Relaxed point defects in KSiGe2P3 (Pmc21)

Each is one defect in a periodic cell, named by the atoms that it adds and removes. Nearby atoms may have rearranged, and its site needn't be the most stable one. Unless it was free, the lattice is the bulk crystal's, which may come from another functional.

One interstitial Si atom (Ge16K8P24Si9, charge +1, atomic moments summing to 0.5 μB), loosely relaxed in r2SCAN:
57
Lattice="7.2292 9.2089 0 7.2292 -9.2089 0 7.2292 0 -10.5453" pbc="T T T"
Si 14.446 7.59 -10.383
K 16.39 -4.931 -10.25
Si 10.83 -1.41 -10.319
Si 14.45 -1.387 -10.271
Si 18.084 -1.438 -10.288
Si 7.123 0.498 -9.45
P 10.847 0.683 -9.433
K 16.283 3.56 -9.366
P 18.064 0.626 -9.348
P 14.463 0.663 -9.324
K 12.607 3.52 -9.213
K 12.578 -5.479 -8.662
P 10.795 -2.917 -8.695
P 14.444 -2.934 -8.675
P 10.875 6.239 -8.669
P 14.457 6.168 -8.684
Ge 12.615 0.084 -7.961
Ge 9.038 0.238 -8.001
Ge 12.597 -9.151 -7.881
Ge 16.275 0.038 -7.928
Ge 16.273 -2.376 -7.25
Ge 12.61 -2.309 -7.258
Ge 9.006 -2.211 -7.298
Ge 12.661 6.835 -7.228
P 16.301 1.808 -6.355
P 12.652 -7.438 -6.251
P 12.643 1.814 -6.338
P 9.075 1.919 -6.3
Si 14.48 1.295 -5.124
Si 10.842 -7.824 -4.967
Si 7.274 1.389 -4.997
Si 10.861 1.396 -4.972
K 12.681 -3.677 -4.169
K 9.033 -3.563 -4.225
P 14.498 -0.795 -4.205
K 9.131 5.532 -4.171
P 3.663 -0.67 -4.05
P 10.79 -0.703 -4.13
P 7.235 -0.647 -4.032
K 12.68 5.666 -4
P 14.487 2.872 -3.54
P 10.848 -6.247 -3.383
P 7.274 2.953 -3.402
P 10.912 2.896 -3.241
Ge 12.665 -0.398 -2.772
Ge 9.023 8.931 -2.694
Ge 9.046 -0.111 -2.62
Ge 5.439 -0.044 -2.596
Ge 12.822 1.943 -2.19
Ge 8.953 -7.106 -2.075
Ge 9.017 2.291 -1.893
Ge 5.453 2.394 -1.934
P 12.597 -2.049 -1.115
P 5.434 -1.829 -1.058
P 9.07 7.2 -1.116
P 9.029 -1.855 -1.044
P 6.933 -6.966 -0.274

One interstitial Si atom (Ge16K8P24Si9, charge -1, atomic moments summing to 0.5 μB), loosely relaxed in r2SCAN:
57
Lattice="7.2292 9.2089 0 7.2292 -9.2089 0 7.2292 0 -10.5453" pbc="T T T"
Si 14.459 7.509 -10.387
Si 10.841 -1.459 -10.334
Si 18.075 -1.46 -10.335
Si 14.458 -1.422 -10.318
Si 7.228 0.334 -9.366
K 12.618 3.423 -9.425
K 16.295 3.417 -9.422
P 10.848 0.552 -9.311
P 14.458 0.584 -9.299
P 18.069 0.552 -9.312
K 12.519 -5.656 -9.029
K 9.165 3.554 -9.031
P 10.84 -3.047 -8.777
P 14.458 -3.035 -8.783
P 18.074 -3.045 -8.776
P 14.46 5.995 -8.758
Ge 9.059 -0.063 -7.9
Ge 12.653 -0.014 -7.889
Ge 16.264 -0.014 -7.89
Ge 12.629 9.147 -7.899
Ge 9.042 -2.517 -7.309
Ge 12.654 -2.467 -7.322
Ge 16.26 -2.467 -7.321
Ge 12.647 6.692 -7.313
P 12.643 -7.488 -6.377
P 9.047 1.72 -6.378
P 12.653 1.806 -6.366
P 16.263 1.804 -6.366
Si 7.23 1.393 -5.073
Si 10.85 -7.778 -5.044
Si 10.839 1.432 -5.042
Si 14.458 1.451 -5.007
K 12.651 -3.473 -4.126
K 9.038 5.737 -4.125
K 9.035 -3.491 -4.047
P 3.631 -0.588 -4.047
P 7.23 -0.594 -4.029
P 10.83 -0.588 -4.046
P 14.46 -0.582 -4.036
K 12.663 5.718 -4.049
P 10.88 -6.143 -3.57
P 7.23 3.038 -3.572
P 10.81 3.067 -3.567
P 7.232 -6.192 -3.397
Ge 1.818 -0.021 -2.61
Ge 5.422 0.03 -2.627
Ge 9.038 0.028 -2.625
Ge 12.643 -0.023 -2.61
Ge 5.428 2.515 -2.101
Ge 9.032 2.513 -2.1
Ge 9.079 -6.808 -1.942
Ge 12.615 2.397 -1.943
P 12.603 -1.91 -1.166
P 9.085 7.301 -1.166
P 5.432 -1.787 -1.108
P 9.025 -1.79 -1.108
P 7.229 -7.207 -0.196

One interstitial P atom (Ge16K8P25Si8, charge +1), loosely relaxed in r2SCAN:
57
Lattice="7.2292 9.2089 0 7.2292 -9.2089 0 7.2292 0 -10.5453" pbc="T T T"
Si 10.804 -1.421 -10.369
Si 14.415 -1.398 -10.387
Si 18.027 -1.429 -10.302
Si 14.413 7.813 -10.335
P 14.348 0.672 -9.463
K 16.149 3.578 -9.516
K 12.62 -5.688 -9.42
P 7.216 0.624 -9.353
P 10.805 0.597 -9.367
P 18.106 0.662 -9.443
K 12.527 3.538 -9.409
K 16.208 -5.691 -9.314
P 10.756 -3.066 -8.913
P 14.392 -2.962 -8.778
P 14.373 6.198 -8.806
P 17.998 -2.953 -8.599
Ge 16.224 0.314 -8.091
Ge 12.616 -0.005 -7.951
Ge 12.638 -9.137 -7.936
Ge 9.021 -0.029 -7.943
Ge 16.091 -2.003 -7.461
Ge 9.007 -2.5 -7.398
Ge 12.514 -2.452 -7.317
Ge 12.663 6.86 -7.271
P 12.642 1.836 -6.454
P 12.681 -7.35 -6.4
P 9.051 1.775 -6.409
P 16.311 1.982 -6.444
P 14.729 -2.071 -5.562
Si 14.48 1.607 -5.154
Si 10.871 -7.748 -5.095
Si 7.255 1.398 -5.078
Si 10.87 1.38 -5.107
K 9.081 -3.509 -4.21
P 10.878 -0.674 -4.155
P 3.628 -0.575 -4.105
P 7.244 -0.636 -4.101
P 14.612 -0.41 -4.147
K 12.674 5.706 -4.128
K 12.618 -3.637 -4.021
K 9.254 5.523 -3.607
P 10.878 -6.18 -3.516
P 7.253 -6.128 -3.505
P 10.908 2.911 -3.5
P 7.28 2.967 -3.498
Ge 9.074 -0.087 -2.695
Ge 12.653 -0.112 -2.716
Ge 5.444 -0.014 -2.683
Ge 1.909 0.068 -2.617
Ge 9.084 2.336 -2.055
Ge 12.712 2.34 -2.064
Ge 9.089 -6.691 -2.041
Ge 5.458 2.426 -2.049
P 5.386 -1.821 -1.156
P 9.019 -1.858 -1.114
P 12.621 -1.866 -1.1
P 8.986 7.472 -1.129

One interstitial P atom (Ge16K8P25Si8, charge +3), loosely relaxed in r2SCAN:
57
Lattice="7.2292 9.2089 0 7.2292 -9.2089 0 7.2292 0 -10.5453" pbc="T T T"
Si 14.459 -1.321 -10.496
Si 10.873 -1.442 -10.255
Si 18.044 -1.442 -10.256
Si 14.459 7.773 -10.259
P 14.459 0.788 -9.594
K 12.614 3.692 -9.539
K 16.304 3.693 -9.541
K 12.664 -5.705 -9.367
K 16.256 -5.703 -9.366
P 10.778 0.656 -9.422
P 18.137 0.655 -9.422
P 7.23 0.622 -9.348
P 14.46 -2.917 -8.915
P 14.458 6.214 -8.665
P 10.904 -2.964 -8.528
P 10.787 6.245 -8.53
Ge 12.677 0.369 -8.107
Ge 16.239 0.367 -8.105
Ge 12.66 -9.139 -7.91
Ge 9.027 0.069 -7.908
Ge 12.833 -1.976 -7.548
Ge 16.087 -1.979 -7.547
Ge 9 -2.329 -7.183
Ge 12.686 6.881 -7.183
P 12.657 -7.37 -6.359
P 9.031 1.839 -6.358
P 12.633 1.96 -6.406
P 16.285 1.959 -6.405
P 14.46 -2.261 -5.706
Si 10.839 -7.844 -5.088
Si 10.85 1.365 -5.088
Si 14.458 1.519 -5.14
Si 7.229 1.362 -5.044
P 3.6 -0.733 -4.2
P 10.862 -0.732 -4.199
P 14.457 -0.573 -4.204
K 9.019 -3.644 -4.106
P 7.229 -0.719 -4.136
K 12.676 5.565 -4.102
K 12.541 -3.783 -3.731
K 9.146 5.43 -3.731
P 10.803 -6.349 -3.449
P 7.229 2.871 -3.412
P 10.884 2.861 -3.449
P 14.458 2.916 -3.438
Ge 5.395 -0.154 -2.742
Ge 9.065 -0.154 -2.744
Ge 12.579 -0.196 -2.674
Ge 9.109 9.01 -2.677
Ge 9.026 -6.966 -2.005
Ge 5.392 2.237 -2.013
Ge 9.066 2.238 -2.013
Ge 12.661 2.246 -2.003
P 5.391 -1.888 -1.124
P 9.068 -1.887 -1.125
P 12.641 -1.933 -1.011
P 9.047 7.276 -1.011

One interstitial P atom (Ge16K8P25Si8, charge -1), loosely relaxed in r2SCAN:
57
Lattice="7.2292 9.2089 0 7.2292 -9.2089 0 7.2292 0 -10.5453" pbc="T T T"
Si 10.845 -1.383 -10.345
Si 14.49 -1.373 -10.347
Si 18.105 -1.446 -10.334
Si 14.471 7.756 -10.339
K 12.617 -5.459 -9.877
P 7.234 0.58 -9.366
P 10.828 0.646 -9.364
P 18.116 0.592 -9.366
P 14.498 0.664 -9.381
K 12.62 3.492 -9.386
K 16.371 3.489 -9.246
K 16.063 -5.72 -9.118
P 10.842 -2.995 -8.821
P 14.463 -2.981 -8.823
P 18.086 -3.048 -8.788
P 14.469 6.154 -8.79
Ge 12.673 0.018 -7.975
Ge 16.295 0.019 -7.956
Ge 5.448 0.003 -7.932
Ge 9.04 -0.006 -7.935
Ge 12.647 -2.457 -7.35
Ge 16.269 -2.432 -7.359
Ge 9.046 -2.461 -7.341
Ge 12.662 6.746 -7.33
P 13.043 -5.448 -6.848
P 9.08 1.775 -6.38
P 12.682 1.806 -6.414
P 16.297 1.809 -6.408
P 12.724 -7.427 -6.311
Si 10.886 1.379 -5.093
Si 14.495 1.41 -5.107
Si 10.842 -7.771 -5.036
Si 7.311 1.407 -5.007
K 12.695 -3.568 -4.194
K 9.008 5.668 -4.205
K 9.104 -3.495 -4.132
P 10.874 -0.629 -4.07
P 14.511 -0.608 -4.097
K 12.675 5.727 -4.09
P 3.64 -0.588 -4.044
P 7.286 -0.608 -4.009
P 10.87 2.999 -3.56
P 14.511 3.02 -3.568
P 10.859 -6.178 -3.475
P 7.298 3.004 -3.443
Ge 12.695 -0.049 -2.686
Ge 1.818 0.006 -2.632
Ge 5.453 0.012 -2.638
Ge 9.103 -0.012 -2.607
Ge 12.697 2.407 -2.16
Ge 9.039 -6.736 -2.015
Ge 9.124 2.445 -2.002
Ge 5.455 2.455 -2.025
P 5.439 -1.779 -1.109
P 9.069 -1.827 -1.11
P 12.675 -1.834 -1.137
P 9.05 7.392 -1.131

One interstitial P atom (Ge16K8P25Si8, charge -3), loosely relaxed in r2SCAN:
57
Lattice="7.2292 9.2089 0 7.2292 -9.2089 0 7.2292 0 -10.5453" pbc="T T T"
Si 10.852 -1.482 -10.387
Si 18.059 -1.485 -10.39
Si 14.444 -1.416 -10.423
Si 14.457 7.711 -10.303
K 12.674 -5.83 -9.422
P 10.791 0.512 -9.354
P 14.443 0.59 -9.402
K 16.096 -5.86 -9.269
P 18.12 0.475 -9.329
K 12.574 3.362 -9.295
K 16.315 3.355 -9.309
P 7.148 0.425 -9.173
P 18.014 -3.186 -8.958
P 10.87 -3.135 -8.881
P 14.438 -3.082 -8.943
P 14.481 5.998 -8.888
Ge 12.646 -0.101 -7.967
Ge 16.254 -0.072 -7.996
Ge 9.036 -0.127 -7.869
Ge 12.53 9.059 -7.676
Ge 16.24 -2.574 -7.463
Ge 12.609 6.497 -7.485
Ge 9.054 -2.637 -7.408
Ge 12.697 -2.645 -7.359
P 12.727 -7.042 -6.484
P 14.029 -5.173 -6.412
P 12.702 1.729 -6.424
P 16.292 1.73 -6.446
P 9.183 1.773 -6.444
Si 10.926 -7.756 -5.172
Si 7.274 1.966 -5.169
Si 10.919 1.385 -5.094
Si 14.507 1.391 -5.12
K 8.969 5.665 -4.269
P 7.246 -0.336 -4.225
K 12.659 5.792 -4.189
K 9.034 -3.429 -4.128
P 14.496 -0.589 -4.052
P 3.622 -0.545 -4.103
K 12.664 -3.498 -4.049
P 10.896 -0.6 -4.048
P 14.494 3.037 -3.604
P 10.843 -6.172 -3.543
P 10.865 3.014 -3.546
P 7.279 3.125 -3.224
Ge 5.457 0.041 -2.735
Ge 9.025 0.025 -2.722
Ge 1.845 0.023 -2.639
Ge 12.694 0.007 -2.625
Ge 9.042 -6.705 -2.077
Ge 12.705 2.502 -2.114
Ge 5.36 2.44 -1.983
Ge 9.151 2.409 -1.952
P 5.428 -1.789 -1.214
P 9.002 -1.798 -1.21
P 12.673 -1.825 -1.134
P 9.03 7.388 -1.143

One interstitial P atom (Ge16K8P25Si8, charge +2, atomic moments summing to 0.5 μB), relaxed in r2SCAN:
57
Lattice="7.2292 9.2089 0 7.2292 -9.2089 0 7.2292 0 -10.5453" pbc="T T T"
Si 14.458 -1.373 -10.431
Si 10.856 -1.451 -10.288
Si 18.06 -1.451 -10.288
Si 14.459 7.78 -10.3
P 14.456 0.719 -9.529
K 12.63 3.605 -9.498
K 16.292 3.608 -9.497
K 12.667 -5.703 -9.356
K 16.249 -5.7 -9.353
P 7.229 0.61 -9.35
P 10.787 0.631 -9.413
P 18.127 0.632 -9.412
P 14.457 -2.935 -8.819
P 14.458 6.194 -8.738
P 10.856 -3.004 -8.641
P 10.834 6.205 -8.64
Ge 12.663 0.252 -8.062
Ge 16.25 0.253 -8.063
Ge 12.658 -9.18 -7.922
Ge 9.029 0.026 -7.922
Ge 12.743 -2.095 -7.438
Ge 16.173 -2.093 -7.441
Ge 9.001 -2.395 -7.255
Ge 12.688 6.816 -7.254
P 12.657 -7.401 -6.376
P 9.031 1.805 -6.375
P 12.63 1.918 -6.416
P 16.289 1.919 -6.417
P 14.462 -2.151 -5.664
Si 10.842 -7.835 -5.086
Si 7.228 1.358 -5.057
Si 10.847 1.373 -5.086
Si 14.46 1.548 -5.127
P 3.598 -0.697 -4.151
P 10.861 -0.698 -4.152
K 9.032 -3.591 -4.129
P 7.229 -0.698 -4.111
P 14.46 -0.5 -4.14
K 12.657 5.618 -4.127
K 12.548 -3.736 -3.781
K 9.143 5.472 -3.78
P 10.82 -6.308 -3.472
P 10.87 2.899 -3.472
P 14.46 2.987 -3.454
P 7.23 2.895 -3.449
Ge 5.406 -0.118 -2.707
Ge 9.053 -0.119 -2.707
Ge 12.587 -0.12 -2.653
Ge 9.102 9.091 -2.65
Ge 9.036 -6.879 -2.013
Ge 5.406 2.294 -2.025
Ge 9.054 2.294 -2.026
Ge 12.654 2.328 -2.014
P 5.4 -1.882 -1.119
P 9.058 -1.881 -1.119
P 12.652 -1.885 -1.062
P 9.037 7.323 -1.063

K in place of one Ge atom (Ge15K9P24Si8, charge +1), loosely relaxed in r2SCAN:
56
Lattice="7.2292 9.2089 0 7.2292 -9.2089 0 7.2292 0 -10.5453" pbc="T T T"
Si 18.072 -1.195 -10.446
Si 14.416 -1.635 -10.325
Si 10.847 -1.412 -10.292
Si 14.388 7.925 -10.297
K 12.513 -5.517 -9.733
P 18.161 0.908 -9.58
K 16.299 -5.581 -9.454
P 7.291 0.775 -9.416
K 12.624 3.469 -9.363
P 14.511 0.393 -9.337
P 10.937 0.592 -9.305
K 16.111 3.506 -9.219
P 14.337 -3.21 -8.814
P 10.661 -3.032 -8.777
P 14.231 6.334 -8.751
P 17.714 -2.311 -8.546
Ge 16.533 -0.081 -8.207
Ge 12.682 -8.875 -8.039
Ge 9.038 0.068 -7.965
Ge 12.693 -0.145 -7.877
Ge 12.559 -2.622 -7.372
Ge 8.881 -2.366 -7.315
Ge 12.513 7.188 -7.257
P 16.315 1.521 -6.469
P 12.645 -7.204 -6.389
P 12.682 1.717 -6.429
P 9.04 1.851 -6.423
K 15.881 -2.818 -6.143
Si 10.882 -7.819 -5.09
Si 14.48 1.296 -5.13
Si 10.842 1.38 -5.126
Si 7.22 1.467 -5.101
K 12.707 5.681 -4.24
K 9.053 -3.49 -4.112
K 12.6 -3.545 -4.093
P 3.597 -0.622 -4.054
P 7.183 -0.583 -4.133
P 10.816 -0.638 -4.128
P 14.482 -0.673 -4.042
P 14.51 2.978 -3.67
P 10.838 -6.204 -3.556
P 10.866 2.955 -3.562
P 7.245 3.016 -3.499
K 9.169 5.461 -3.017
Ge 8.996 -0.057 -2.712
Ge 12.629 -0.047 -2.716
Ge 9.031 -9.161 -2.633
Ge 5.408 -0.034 -2.646
Ge 12.725 2.412 -2.179
Ge 9.021 -6.706 -2.102
Ge 5.407 2.44 -2.068
Ge 9.06 2.357 -2.05
P 5.377 -1.865 -1.145
P 9.045 -1.814 -1.139
P 12.643 -1.787 -1.119
P 8.994 7.581 -0.993

K in place of one Ge atom (Ge15K9P24Si8, charge +3), relaxed in r2SCAN:
56
Lattice="7.2292 9.2089 0 7.2292 -9.2089 0 7.2292 0 -10.5453" pbc="T T T"
Si 14.458 -1.372 -10.439
Si 18.039 -1.394 -10.426
Si 10.861 -1.374 -10.267
Si 14.398 7.829 -10.267
K 16.225 3.684 -9.563
P 14.372 0.709 -9.52
P 18.127 0.696 -9.516
K 12.63 -5.666 -9.42
K 16.223 -5.644 -9.439
K 12.588 3.56 -9.422
P 7.21 0.661 -9.34
P 10.818 0.669 -9.346
P 14.348 -2.975 -8.932
P 18.078 -2.98 -8.899
P 10.816 -2.984 -8.703
P 14.407 6.221 -8.704
Ge 16.249 0.431 -8.232
Ge 12.619 -9.089 -7.951
Ge 12.643 0.139 -7.961
Ge 9.016 0.073 -7.912
Ge 12.743 -2.28 -7.342
Ge 12.499 6.909 -7.317
Ge 9.001 -2.342 -7.199
P 12.614 -7.339 -6.384
P 9.017 1.872 -6.396
P 12.653 1.876 -6.385
K 16.23 -2.339 -6.274
P 16.252 1.697 -6.329
Si 7.209 1.408 -5.096
Si 10.828 1.41 -5.099
Si 10.871 -7.839 -5.033
Si 14.4 1.37 -5.038
K 12.588 -3.59 -4.177
P 7.189 -0.652 -4.172
P 10.848 -0.651 -4.174
K 12.686 5.621 -4.175
K 9.021 -3.565 -4.054
P 3.569 -0.665 -4.053
P 14.464 -0.663 -4.052
P 10.818 -6.239 -3.486
P 7.2 2.954 -3.493
P 10.847 2.956 -3.498
P 14.46 2.97 -3.491
K 9.031 5.472 -3.225
Ge 9.019 -0.088 -2.784
Ge 5.418 -0.082 -2.694
Ge 12.617 -0.083 -2.691
Ge 9.018 9.189 -2.605
Ge 5.407 2.349 -2.052
Ge 9.027 2.296 -2.083
Ge 12.642 2.352 -2.057
Ge 9.022 -6.788 -2.02
P 9.019 -1.821 -1.194
P 12.652 -1.853 -1.124
P 5.38 -1.848 -1.119
P 9.016 7.47 -0.973

K in place of one Ge atom (Ge15K9P24Si8, charge -1), relaxed in r2SCAN:
56
Lattice="7.2292 9.2089 0 7.2292 -9.2089 0 7.2292 0 -10.5453" pbc="T T T"
Si 14.426 -1.502 -10.32
Si 18.06 -1.507 -10.31
Si 10.853 -1.352 -10.314
Si 14.406 7.856 -10.314
K 16.241 -5.676 -9.524
K 12.534 -5.754 -9.393
K 12.728 3.459 -9.402
P 14.478 0.534 -9.331
P 18.01 0.53 -9.325
P 7.165 0.645 -9.309
P 10.859 0.645 -9.306
K 16.247 3.415 -9.33
P 14.338 -3.166 -8.921
P 10.915 6.039 -8.907
P 10.774 -2.997 -8.812
P 14.489 6.212 -8.814
Ge 12.674 -0.029 -7.924
Ge 19.816 -0.032 -7.92
Ge 9.011 0.052 -7.94
Ge 16.24 -0.147 -7.776
Ge 12.648 -2.523 -7.419
Ge 12.614 6.681 -7.418
Ge 9.017 -2.393 -7.347
P 12.618 -7.402 -6.424
K 16.228 -3.12 -6.45
P 12.639 1.806 -6.424
P 9.014 1.864 -6.415
P 16.239 1.931 -6.444
Si 10.785 -7.696 -5.119
Si 7.199 1.459 -5.102
Si 10.83 1.457 -5.102
Si 14.468 1.511 -5.114
K 9.016 -3.432 -4.153
K 12.668 5.808 -4.151
K 12.6 -3.403 -4.138
P 3.558 -0.518 -4.1
P 7.204 -0.536 -4.064
P 10.828 -0.538 -4.064
P 14.468 -0.519 -4.094
P 10.842 -6.093 -3.574
P 7.202 3.061 -3.553
P 14.421 3.116 -3.57
P 10.829 3.056 -3.55
K 9.026 5.585 -3.148
Ge 9.015 -9.08 -2.668
Ge 5.37 0.063 -2.67
Ge 12.657 0.06 -2.662
Ge 9.016 -0.001 -2.625
Ge 9.019 -6.625 -2.126
Ge 5.386 2.523 -2.083
Ge 9.012 2.459 -2.075
Ge 12.646 2.522 -2.082
P 5.378 -1.746 -1.156
P 9.016 -1.822 -1.129
P 12.648 -1.749 -1.15
P 9.015 7.648 -1.041

K in place of one Ge atom (Ge15K9P24Si8, charge -3), relaxed in r2SCAN:
56
Lattice="7.2292 9.2089 0 7.2292 -9.2089 0 7.2292 0 -10.5453" pbc="T T T"
Si 10.83 -1.468 -10.346
Si 14.426 -1.372 -10.338
Si 18.056 -1.375 -10.33
Si 14.427 7.743 -10.347
K 16.237 -5.98 -9.454
P 14.335 0.633 -9.483
P 18.139 0.622 -9.456
K 12.639 -5.806 -9.278
P 7.221 0.505 -9.258
P 10.8 0.507 -9.261
K 16.247 3.251 -9.294
K 12.623 3.409 -9.284
P 14.42 -3.157 -8.958
P 18.062 -3.163 -8.953
P 10.809 -3.107 -8.834
P 14.452 6.104 -8.834
Ge 12.718 -0.024 -7.973
Ge 19.767 -0.034 -7.962
Ge 9.012 -0.121 -7.857
Ge 16.237 -3.574 -7.435
Ge 9.016 -2.588 -7.352
Ge 12.699 -2.533 -7.441
Ge 12.559 6.665 -7.437
K 16.218 -0.533 -7.194
P 12.613 -7.403 -6.383
P 9.019 1.732 -6.377
P 12.653 1.815 -6.388
P 16.245 2.364 -6.188
Si 7.184 1.457 -5.065
Si 10.856 1.457 -5.069
Si 10.77 -7.526 -5.021
Si 14.492 1.686 -5.02
K 12.687 -3.368 -4.177
K 12.583 5.84 -4.177
K 9.017 -3.485 -4.121
P 3.56 -0.392 -4.061
P 14.472 -0.388 -4.058
K 9.016 5.824 -4.084
P 7.194 -0.53 -4.018
P 10.845 -0.531 -4.024
P 7.206 3.082 -3.515
P 10.833 3.081 -3.517
P 7.126 -6.028 -3.381
P 10.912 -6.029 -3.384
Ge 9.018 -9.067 -2.606
Ge 9.022 0.048 -2.616
Ge 5.387 0.063 -2.596
Ge 12.644 0.063 -2.592
Ge 9.021 2.52 -2.059
Ge 9.02 -6.597 -2.031
Ge 5.48 2.525 -1.95
Ge 12.555 2.526 -1.951
P 5.385 -1.83 -1.162
P 12.64 -1.828 -1.155
P 9.014 -1.763 -1.134
P 9.015 7.486 -1.145

K in place of one Ge atom (Ge15K9P24Si8, charge +2, atomic moments summing to 0.5 μB), relaxed in r2SCAN:
56
Lattice="7.2292 9.2089 0 7.2292 -9.2089 0 7.2292 0 -10.5453" pbc="T T T"
Si 14.448 -1.464 -10.436
Si 18.048 -1.214 -10.423
Si 10.867 -1.371 -10.289
Si 14.388 7.908 -10.277
K 12.519 -5.622 -9.61
P 18.158 0.881 -9.555
K 16.265 -5.61 -9.513
P 7.271 0.758 -9.398
K 12.6 3.553 -9.393
P 14.54 0.487 -9.347
P 10.917 0.645 -9.33
K 16.131 3.54 -9.241
P 14.23 -3.124 -8.992
P 10.722 -2.994 -8.754
P 14.263 6.326 -8.721
P 17.597 -2.292 -8.495
Ge 16.521 -0.043 -8.159
Ge 12.671 -8.922 -8.014
Ge 9.043 0.093 -7.96
Ge 12.699 -0.023 -7.923
Ge 12.615 -2.463 -7.373
Ge 8.92 -2.332 -7.274
Ge 12.502 7.134 -7.232
P 12.642 -7.227 -6.394
P 16.313 1.557 -6.444
P 12.701 1.767 -6.415
P 9.053 1.881 -6.426
K 15.772 -3.18 -6.137
Si 10.884 -7.83 -5.081
Si 14.483 1.287 -5.106
Si 10.859 1.394 -5.126
Si 7.23 1.466 -5.118
P 7.197 -0.594 -4.176
P 10.842 -0.647 -4.165
K 12.704 5.644 -4.211
K 12.574 -3.555 -4.08
K 9.031 -3.529 -4.109
P 3.599 -0.647 -4.072
P 14.485 -0.707 -4.048
P 14.507 2.947 -3.622
P 10.839 -6.219 -3.547
P 10.879 2.944 -3.539
P 7.256 3.015 -3.519
K 9.193 5.444 -2.977
Ge 9.018 -0.054 -2.774
Ge 12.633 -0.076 -2.704
Ge 5.421 -0.029 -2.696
Ge 9.039 -9.196 -2.641
Ge 9.037 -6.751 -2.09
Ge 9.06 2.338 -2.058
Ge 5.425 2.429 -2.08
Ge 12.719 2.381 -2.134
P 5.381 -1.837 -1.16
P 9.059 -1.795 -1.186
P 12.629 -1.821 -1.087
P 9.005 7.571 -0.964

K in place of one Ge atom (Ge15K9P24Si8, charge -2, atomic moments summing to 0.5 μB), relaxed in r2SCAN:
56
Lattice="7.2292 9.2089 0 7.2292 -9.2089 0 7.2292 0 -10.5453" pbc="T T T"
Si 14.44 -1.37 -10.35
Si 10.828 -1.463 -10.343
Si 18.044 -1.371 -10.345
Si 14.428 7.748 -10.345
K 16.241 -5.954 -9.458
P 14.347 0.613 -9.458
P 18.134 0.607 -9.443
K 12.608 -5.808 -9.293
P 7.227 0.522 -9.279
P 10.798 0.524 -9.279
K 16.245 3.254 -9.296
K 12.656 3.403 -9.293
P 14.39 -3.127 -8.931
P 18.095 -3.131 -8.929
P 10.814 -3.1 -8.825
P 14.447 6.111 -8.827
Ge 12.696 -0.014 -7.976
Ge 19.791 -0.02 -7.97
Ge 9.013 -0.099 -7.873
Ge 16.241 -3.492 -7.463
Ge 12.661 -2.51 -7.403
Ge 12.598 6.692 -7.403
Ge 9.015 -2.563 -7.348
K 16.231 -0.502 -7.173
P 12.608 -7.411 -6.397
P 9.017 1.753 -6.39
P 12.653 1.803 -6.398
P 16.244 2.38 -6.178
Si 7.182 1.452 -5.077
Si 10.851 1.453 -5.078
Si 10.768 -7.53 -5.022
Si 14.492 1.681 -5.02
K 12.667 -3.389 -4.151
K 12.602 5.823 -4.15
K 9.022 -3.514 -4.148
P 3.558 -0.402 -4.071
P 14.471 -0.4 -4.065
P 7.197 -0.54 -4.036
P 10.837 -0.54 -4.039
K 9.02 5.793 -4.03
P 7.198 3.067 -3.521
P 10.836 3.068 -3.521
P 7.119 -6.043 -3.374
P 10.914 -6.046 -3.375
Ge 9.017 -9.087 -2.604
Ge 9.018 0.045 -2.627
Ge 5.39 0.054 -2.606
Ge 12.639 0.055 -2.603
Ge 9.018 2.52 -2.064
Ge 9.017 -6.619 -2.031
Ge 5.482 2.511 -1.947
Ge 12.551 2.512 -1.945
P 5.382 -1.836 -1.158
P 9.015 -1.779 -1.151
P 12.642 -1.837 -1.156
P 9.014 7.467 -1.14

K in place of one Si atom (Ge16K9P24Si7, charge +1, atomic moments summing to 1.1 μB), relaxed in r2SCAN:
56
Lattice="7.2292 9.2089 0 7.2292 -9.2089 0 7.2292 0 -10.5453" pbc="T T T"
Si 10.839 -1.419 -10.381
Si 18.079 -1.418 -10.383
K 14.46 -2.276 -10.302
Si 14.459 7.871 -10.326
P 14.461 0.811 -9.515
K 12.631 3.658 -9.527
K 16.292 3.657 -9.53
P 10.833 0.638 -9.406
P 18.083 0.637 -9.406
K 12.648 -5.738 -9.255
P 7.231 0.661 -9.308
K 16.27 -5.738 -9.246
P 14.46 6.242 -8.809
P 10.946 -2.964 -8.711
P 17.973 -2.962 -8.711
Ge 12.743 0.382 -8.062
Ge 16.176 0.38 -8.06
Ge 12.634 -9.155 -7.917
Ge 9.055 0.051 -7.917
P 14.46 -3.401 -7.395
Ge 9.014 -2.389 -7.312
Ge 12.633 -1.994 -7.337
Ge 16.285 -1.997 -7.335
Ge 12.677 6.823 -7.314
P 12.652 -7.377 -6.37
P 9.036 1.829 -6.369
P 12.662 2.008 -6.37
P 16.256 2.008 -6.37
Si 10.82 -7.732 -5.077
Si 7.229 1.358 -5.058
Si 10.869 1.477 -5.078
Si 14.459 1.512 -5.05
K 9.05 -3.654 -4.284
K 12.643 5.557 -4.284
P 3.542 -0.597 -4.231
P 10.917 -0.597 -4.231
P 7.229 -0.715 -4.148
P 14.459 -0.564 -4.109
K 12.669 -3.545 -3.994
K 9.037 5.665 -3.996
P 7.232 -6.182 -3.415
P 10.866 -6.222 -3.438
P 7.231 2.897 -3.443
P 10.827 2.988 -3.44
Ge 5.363 -0.18 -2.755
Ge 9.095 -0.181 -2.755
Ge 12.637 -0.035 -2.681
Ge 9.052 9.172 -2.68
Ge 9.051 -6.805 -1.989
Ge 5.421 2.24 -2.025
Ge 9.041 2.24 -2.028
Ge 12.64 2.405 -1.989
P 4.885 -2.088 -1.519
P 9.575 -2.089 -1.52
P 12.698 -1.816 -1.087
P 8.992 7.392 -1.086
